Relaxed structures: Im-3m Cr(110) on R-3m B6P(10-11)

2 cells of Cr(110) on 1 of B6P(10-11), with [1-1-1] along [1-10-1]; the film is strained by +3.0% and +1.2% in the plane and −2.3% along its normal. The learned potential PET-MAD placed the film on the substrate, for up to three pairs of terminations. DFT then relaxed up to 6 Å on each side of the interface, with the rest of the substrate held and the rest of the film rigid, and the same atoms of each slab alone.

The interface (B48Cr24P8), relaxed in r2SCAN+rVV10:
80
Lattice="5.2341 0 0 1.8268 4.905 0 0 0 43.2" pbc="T T F"
P 6.282 4.36 6.677
B 2.199 1.526 7.523
B 3.554 2.469 7.467
B 3.708 0.77 7.875
B 2.019 3.204 7.876
B 4.657 2.037 8.748
B 3.535 3.653 8.749
B 2.183 0.376 8.821
B 1.116 1.918 8.82
B 3.676 0.843 9.654
B 2.073 3.152 9.655
B 3.642 2.53 10.118
B 2.183 1.517 10.302
P 6.324 4.393 10.708
P 4.639 3.222 11.594
B 1.724 1.198 11.966
B 0.253 0.176 12.174
B 5.463 1.857 12.642
B 3.647 4.471 12.642
B 2.794 0.799 13.453
B 1.724 2.339 13.453
B 4.513 0.641 13.575
B 2.176 4.006 13.575
B 5.487 1.874 14.387
B 3.671 4.488 14.387
B 1.82 1.264 14.855
B 0.349 0.242 15.063
P 4.496 3.123 15.434
P 2.812 1.953 16.332
B 6.958 4.834 16.704
B 5.487 3.812 16.912
B 3.636 0.588 17.38
B 1.82 3.202 17.38
B 5.131 1.07 18.191
B 2.794 4.435 18.191
B 5.583 2.737 18.313
B 4.513 4.277 18.313
B 3.66 0.605 19.125
B 1.845 3.219 19.125
B 7.054 4.9 19.593
B 5.583 3.878 19.8
P 2.667 1.853 20.161
P 0.986 0.686 21.068
B 5.133 3.566 21.449
B 3.65 2.535 21.635
B 5.221 1.937 22.101
B 3.637 4.217 22.101
B 6.184 3.178 22.945
B 5.137 4.686 22.946
B 3.735 1.449 23.014
B 2.661 2.995 23.015
B 5.226 1.958 23.829
B 3.659 4.213 23.829
B 5.196 3.609 24.441
B 3.696 2.567 24.469
P 0.766 0.531 24.798
Cr 2.627 1.824 26.337
Cr 6.307 4.38 26.338
Cr 5.257 2.067 26.356
Cr 3.773 4.202 26.356
Cr 0.954 0.661 28.407
Cr 3.577 0.665 28.384
Cr 1.873 3.118 28.384
Cr 4.487 3.115 28.424
Cr 2.723 1.89 30.465
Cr 5.341 1.887 30.47
Cr 3.634 4.344 30.47
Cr 6.251 4.341 30.466
Cr 0.956 0.663 32.538
Cr 3.573 0.663 32.538
Cr 1.87 3.115 32.538
Cr 4.487 3.115 32.538
Cr 2.721 1.889 34.576
Cr 5.338 1.889 34.576
Cr 3.635 4.341 34.576
Cr 6.252 4.341 34.576
Cr 0.956 0.663 36.614
Cr 3.573 0.663 36.614
Cr 1.87 3.115 36.614
Cr 4.487 3.115 36.614

The strained slab of Im-3m Cr(110) alone (Cr24), relaxed in r2SCAN+rVV10:
24
Lattice="5.2341 0 0 1.8268 4.905 0 0 0 24" pbc="T T F"
Cr 2.721 1.889 6.873
Cr 5.338 1.889 6.873
Cr 3.634 4.341 6.873
Cr 6.251 4.341 6.873
Cr 0.955 0.663 8.916
Cr 3.573 0.663 8.916
Cr 1.869 3.115 8.916
Cr 4.486 3.115 8.916
Cr 2.721 1.889 10.966
Cr 5.338 1.889 10.966
Cr 3.634 4.341 10.966
Cr 6.251 4.341 10.966
Cr 0.956 0.663 13.019
Cr 3.573 0.663 13.019
Cr 1.869 3.115 13.019
Cr 4.486 3.115 13.019
Cr 2.721 1.889 15.057
Cr 5.338 1.889 15.057
Cr 3.634 4.341 15.057
Cr 6.251 4.341 15.057
Cr 0.956 0.663 17.096
Cr 3.573 0.663 17.096
Cr 1.869 3.115 17.096
Cr 4.486 3.115 17.096
